Relaxed structures: Pnnm FeSe2(101) on C2/m BiS2(10-1)

3 cells of FeSe2(101) on 2 of BiS2(10-1), with [1-1-1] along [010]; the film is strained by +3.1% and −3.3% in the plane and +0.4% along its normal. The learned potential PET-MAD placed the film on the substrate, for up to three pairs of terminations. DFT then relaxed up to 6 Å on each side of the interface, with the rest of the substrate held and the rest of the film rigid, and the same atoms of each slab alone.

The interface (32 Bi, 48 Fe, 64 S and 96 Se atoms), relaxed in r2SCAN+rVV10:
240
Lattice="-8.0466 0 0 -4.0233 -12.7182 0 0 0 60.48" pbc="T T F"
S -8.066 -7.675 7.867
S -4.042 -7.675 7.867
Bi -8.034 -11.441 8.046
Bi -4.011 -11.441 8.046
S -8.062 -1.043 8.618
S -4.038 -1.043 8.618
Bi -10.094 -6.648 9.248
Bi -6.07 -6.648 9.248
S -8.053 -4.449 9.231
S -4.029 -4.449 9.231
S -10.045 -11.153 9.849
S -6.022 -11.153 9.849
S -10.059 -9.33 10.759
S -6.036 -9.33 10.759
S -8.042 -3.639 11.137
S -4.019 -3.639 11.137
Bi -6.034 -1.567 11.206
Bi -2.011 -1.567 11.206
S -8.046 -6.881 11.8
S -4.022 -6.881 11.8
S -8.046 -12.566 12.274
S -4.023 -12.566 12.274
Bi -8.048 -9.316 12.8
Bi -4.024 -9.316 12.8
Bi -6.035 -5.698 13.37
Bi -2.012 -5.698 13.37
S -6.035 -2.412 13.761
S -2.012 -2.412 13.761
S -10.058 -8.139 14.309
S -6.035 -8.139 14.309
Bi -8.047 -0.755 14.73
Bi -4.023 -0.755 14.73
S -10.058 -11.374 14.861
S -6.035 -11.374 14.861
S -8.047 -5.624 15.387
S -4.023 -5.624 15.387
S -8.047 -3.795 16.316
S -4.023 -3.795 16.316
S -10.058 -10.762 16.842
S -6.035 -10.762 16.842
Bi -8.047 -8.664 16.974
Bi -4.023 -8.664 16.974
S -6.035 -1.28 17.394
S -2.012 -1.28 17.394
S -10.058 -7.007 17.942
S -6.035 -7.007 17.942
Bi -6.035 -3.721 18.334
Bi -2.012 -3.721 18.334
Bi -8.047 -0.163 19.034
Bi -4.023 -0.163 19.034
S -8.047 -9.596 19.425
S -4.023 -9.596 19.425
S -8.047 -2.605 19.973
S -4.023 -2.605 19.973
Bi -10.058 -7.939 20.394
Bi -6.035 -7.939 20.394
S -8.047 -5.84 20.525
S -4.023 -5.84 20.525
S -6.035 -0.09 21.051
S -2.012 -0.09 21.051
S -10.058 -10.979 21.98
S -6.035 -10.979 21.98
S -8.047 -5.228 22.506
S -4.023 -5.228 22.506
Bi -6.035 -3.13 22.638
Bi -2.012 -3.13 22.638
S -8.047 -8.463 23.058
S -4.023 -8.463 23.058
S -8.047 -1.472 23.606
S -4.023 -1.472 23.606
Bi -8.047 -10.905 23.998
Bi -4.023 -10.905 23.998
Bi -10.08 -7.373 24.625
Bi -6.033 -7.364 24.627
S -6.081 -4.043 25.071
S -2.05 -4.048 25.091
S -10.099 -9.773 25.643
S -6.028 -9.807 25.63
Bi -4.09 -2.421 26.094
Bi -7.98 -2.344 26.141
S -6.028 -0.233 26.288
S -2.088 -0.311 26.491
S -7.954 -7.442 26.62
S -4.056 -7.23 26.652
S -8.239 -5.548 27.324
S -4.418 -5.36 27.541
S -9.95 -12.274 28.256
Bi -4.146 -10.297 28.445
S -6.161 -2.74 28.43
S -6.09 -12.432 28.489
Bi -7.965 -10.233 28.45
Bi -2.341 -6.191 28.958
Bi -6.782 -4.863 29.478
S -5.72 -8.508 29.647
S -10.146 -9.174 29.726
S -1.281 -3.986 29.904
Se -4.727 -11.151 31.343
Se -7.685 -10.071 31.384
Se -8.719 -6.87 31.448
Se -4.703 -2.596 31.403
Se -7.676 -1.48 31.402
Se -3.657 -5.717 31.47
Fe -5.676 -9.069 31.913
Fe -9.649 -9.017 31.952
Fe -1.616 -4.761 32.062
Fe -5.622 -4.733 32.058
Fe -5.673 -0.613 32.112
Fe -1.556 -0.512 32.098
Se -10.596 -11.158 32.5
Se -3.628 -8.025 32.544
Se -7.653 -12.297 32.556
Se -6.553 -6.924 32.573
Se -7.64 -3.727 32.614
Se -2.553 -2.646 32.615
Se -5.061 -12.706 34.231
Se -6.119 -9.591 34.197
Se -9.091 -8.5 34.198
Se -5.059 -4.223 34.242
Se -2.096 -5.34 34.261
Se -6.137 -1.104 34.255
Fe -11.075 -11.736 34.819
Fe -7.043 -11.726 34.829
Fe -7.049 -7.495 34.827
Fe -3.035 -7.491 34.83
Fe -7.04 -3.245 34.853
Fe -3.027 -3.243 34.864
Se -9.052 -10.716 35.445
Se -3.964 -9.623 35.435
Se -5.027 -6.49 35.456
Se -7.978 -5.387 35.452
Se -1.002 -2.245 35.473
Se -3.952 -1.136 35.46
Se -11.569 -12.285 37.083
Se -6.489 -11.181 37.075
Se -7.546 -8.045 37.083
Se -2.466 -6.942 37.075
Se -3.523 -3.806 37.083
Se -6.489 -2.703 37.075
Fe -8.488 -10.184 37.701
Fe -4.463 -10.185 37.701
Fe -8.486 -5.945 37.701
Fe -4.464 -5.944 37.701
Fe -8.488 -1.705 37.701
Fe -4.463 -1.706 37.701
Se -9.426 -12.323 38.317
Se -10.487 -9.184 38.326
Se -5.402 -8.084 38.317
Se -6.463 -4.944 38.326
Se -1.379 -3.845 38.317
Se -2.44 -0.705 38.326
Se -7.934 -9.659 39.945
Se -3.911 -5.419 39.945
Se -7.935 -1.18 39.945
Se -4.968 -10.762 39.953
Se -8.991 -6.522 39.953
Se -4.968 -2.283 39.953
Fe -9.933 -8.661 40.571
Fe -5.908 -8.662 40.571
Fe -5.91 -4.421 40.571
Fe -1.885 -4.422 40.571
Fe -5.908 -0.183 40.571
Fe -1.886 -0.182 40.571
Se -7.909 -11.9 41.196
Se -10.871 -10.8 41.187
Se -3.885 -7.661 41.196
Se -6.848 -6.561 41.187
Se -7.909 -3.421 41.196
Se -2.824 -2.322 41.187
Se -5.356 -12.375 42.814
Se -6.413 -9.239 42.822
Se -9.38 -8.136 42.814
Se -2.39 -5 42.822
Se -5.356 -3.896 42.814
Se -6.413 -0.76 42.822
Fe -11.376 -11.378 43.44
Fe -7.355 -11.377 43.44
Fe -7.353 -7.139 43.44
Fe -3.332 -7.138 43.44
Fe -7.355 -2.899 43.44
Fe -3.33 -2.9 43.44
Se -9.354 -10.377 44.065
Se -4.269 -9.278 44.056
Se -5.33 -6.138 44.065
Se -8.293 -5.038 44.056
Se -1.307 -1.899 44.065
Se -4.269 -0.799 44.056
Se -3.835 -11.956 45.692
Se -6.802 -10.852 45.684
Se -7.858 -7.716 45.692
Se -2.778 -6.613 45.684
Se -3.835 -3.477 45.692
Se -6.802 -2.373 45.684
Fe -8.8 -9.854 46.31
Fe -4.775 -9.856 46.309
Fe -8.798 -5.616 46.309
Fe -4.777 -5.615 46.31
Fe -4.775 -1.377 46.309
Fe -0.753 -1.376 46.31
Se -9.738 -11.994 46.926
Se -10.799 -8.854 46.935
Se -5.715 -7.755 46.926
Se -6.776 -4.615 46.935
Se -1.691 -3.515 46.926
Se -2.752 -0.376 46.935
Se -8.235 -9.307 48.546
Se -4.212 -5.068 48.546
Se -8.235 -0.829 48.546
Se -5.289 -10.425 48.555
Se -9.313 -6.186 48.555
Se -5.289 -1.947 48.555
Fe -6.216 -12.554 49.178
Fe -10.237 -12.55 49.175
Fe -10.239 -8.315 49.178
Fe -6.214 -8.31 49.175
Fe -6.216 -4.075 49.178
Fe -2.19 -4.071 49.175
Se -8.21 -11.566 49.745
Se -11.155 -10.449 49.741
Se -4.187 -7.327 49.745
Se -7.132 -6.21 49.741
Se -8.21 -3.088 49.745
Se -3.109 -1.97 49.741
Se -5.571 -12.077 51.492
Se -6.652 -8.959 51.483
Se -9.595 -7.838 51.492
Se -2.628 -4.719 51.483
Se -5.571 -3.598 51.492
Se -6.652 -0.48 51.483
Fe -7.66 -11.135 51.863
Fe -3.523 -10.997 51.865
Fe -3.636 -6.896 51.863
Fe -7.546 -6.758 51.865
Fe -7.66 -2.656 51.863
Fe -3.523 -2.519 51.865
Se -9.577 -10.119 52.611
Se -4.479 -8.979 52.586
Se -5.554 -5.88 52.611
Se -8.502 -4.74 52.586
Se -1.53 -1.64 52.611
Se -4.479 -0.5 52.586

The strained slab of Pnnm FeSe2(101) alone (48 Fe and 96 Se atoms), relaxed in r2SCAN+rVV10:
144
Lattice="-8.0466 0 0 -4.0233 -12.7182 0 0 0 34.56" pbc="T T F"
Se -4.803 -11.036 6.714
Se -7.732 -9.888 6.681
Se -8.827 -6.797 6.714
Se -3.708 -5.648 6.681
Se -4.803 -2.558 6.714
Se -7.729 -1.409 6.681
Fe -5.719 -9.036 7.413
Fe -9.639 -8.907 7.41
Fe -1.696 -4.796 7.412
Fe -5.615 -4.667 7.409
Fe -5.716 -0.556 7.413
Fe -1.589 -0.429 7.41
Se -7.694 -12.194 7.804
Se -10.629 -11.076 7.786
Se -3.674 -7.954 7.805
Se -6.606 -6.837 7.786
Se -7.697 -3.715 7.805
Se -2.583 -2.597 7.786
Se -5.073 -12.676 9.526
Se -6.156 -9.557 9.539
Se -9.098 -8.436 9.526
Se -2.132 -5.318 9.539
Se -5.074 -4.197 9.526
Se -6.154 -1.079 9.538
Fe -11.077 -11.716 10.113
Fe -7.052 -11.704 10.118
Fe -7.056 -7.476 10.113
Fe -3.031 -7.464 10.118
Fe -7.053 -3.224 10.118
Fe -3.032 -3.237 10.113
Se -9.059 -10.705 10.733
Se -3.957 -9.596 10.723
Se -5.038 -6.465 10.734
Se -7.981 -5.356 10.724
Se -1.014 -2.226 10.734
Se -3.957 -1.117 10.724
Se -11.576 -12.264 12.358
Se -6.496 -11.161 12.35
Se -7.552 -8.025 12.358
Se -2.472 -6.922 12.35
Se -3.529 -3.786 12.358
Se -6.496 -2.682 12.35
Fe -8.494 -10.163 12.976
Fe -4.469 -10.164 12.976
Fe -8.492 -5.925 12.976
Fe -4.471 -5.924 12.976
Fe -8.494 -1.685 12.976
Fe -4.469 -1.686 12.976
Se -9.432 -12.303 13.592
Se -10.493 -9.163 13.601
Se -5.409 -8.064 13.592
Se -6.47 -4.924 13.601
Se -1.385 -3.824 13.592
Se -2.446 -0.685 13.601
Se -4.974 -10.742 15.228
Se -7.941 -9.638 15.22
Se -8.998 -6.502 15.228
Se -3.918 -5.399 15.22
Se -4.974 -2.263 15.228
Se -7.941 -1.16 15.22
Fe -9.939 -8.641 15.846
Fe -5.914 -8.642 15.845
Fe -5.916 -4.401 15.846
Fe -1.891 -4.402 15.845
Fe -5.914 -0.163 15.845
Fe -1.893 -0.162 15.846
Se -7.915 -11.88 16.471
Se -10.877 -10.78 16.461
Se -3.892 -7.641 16.471
Se -6.854 -6.541 16.461
Se -7.915 -3.401 16.471
Se -2.831 -2.301 16.461
Se -5.363 -12.355 18.089
Se -6.42 -9.219 18.097
Se -9.386 -8.116 18.089
Se -2.396 -4.979 18.097
Se -5.363 -3.876 18.089
Se -6.42 -0.74 18.097
Fe -11.383 -11.358 18.715
Fe -7.361 -11.357 18.715
Fe -7.359 -7.119 18.715
Fe -3.338 -7.118 18.715
Fe -7.361 -2.878 18.715
Fe -3.336 -2.879 18.715
Se -9.36 -10.357 19.34
Se -4.276 -9.257 19.331
Se -5.337 -6.118 19.34
Se -8.299 -5.018 19.331
Se -1.314 -1.878 19.34
Se -4.276 -0.779 19.331
Se -3.841 -11.935 20.966
Se -6.808 -10.832 20.959
Se -7.865 -7.696 20.966
Se -2.785 -6.593 20.959
Se -3.841 -3.457 20.966
Se -6.808 -2.353 20.959
Fe -8.806 -9.834 21.584
Fe -4.781 -9.835 21.584
Fe -8.805 -5.596 21.584
Fe -4.783 -5.595 21.584
Fe -4.781 -1.357 21.584
Fe -0.76 -1.356 21.584
Se -9.744 -11.974 22.2
Se -10.805 -8.834 22.209
Se -5.721 -7.735 22.2
Se -6.782 -4.595 22.209
Se -1.698 -3.495 22.2
Se -2.759 -0.355 22.209
Se -5.296 -10.405 23.83
Se -8.242 -9.287 23.821
Se -9.319 -6.166 23.83
Se -4.218 -5.048 23.821
Se -5.296 -1.927 23.83
Se -8.242 -0.808 23.821
Fe -10.243 -12.53 24.449
Fe -6.22 -8.29 24.449
Fe -2.197 -4.051 24.449
Fe -6.222 -12.534 24.453
Fe -10.245 -8.295 24.453
Fe -6.222 -4.055 24.453
Se -8.216 -11.546 25.019
Se -11.162 -10.429 25.016
Se -4.193 -7.307 25.019
Se -7.138 -6.19 25.016
Se -8.216 -3.068 25.019
Se -3.115 -1.95 25.016
Se -5.578 -12.057 26.767
Se -6.658 -8.939 26.758
Se -9.601 -7.817 26.767
Se -2.635 -4.699 26.758
Se -5.578 -3.578 26.767
Se -6.658 -0.46 26.758
Fe -7.666 -11.115 27.137
Fe -3.53 -10.977 27.14
Fe -3.643 -6.876 27.137
Fe -7.553 -6.738 27.14
Fe -7.666 -2.636 27.137
Fe -3.53 -2.498 27.14
Se -9.583 -10.099 27.886
Se -4.485 -8.959 27.861
Se -5.56 -5.86 27.886
Se -8.508 -4.72 27.861
Se -1.537 -1.62 27.886
Se -4.485 -0.48 27.861
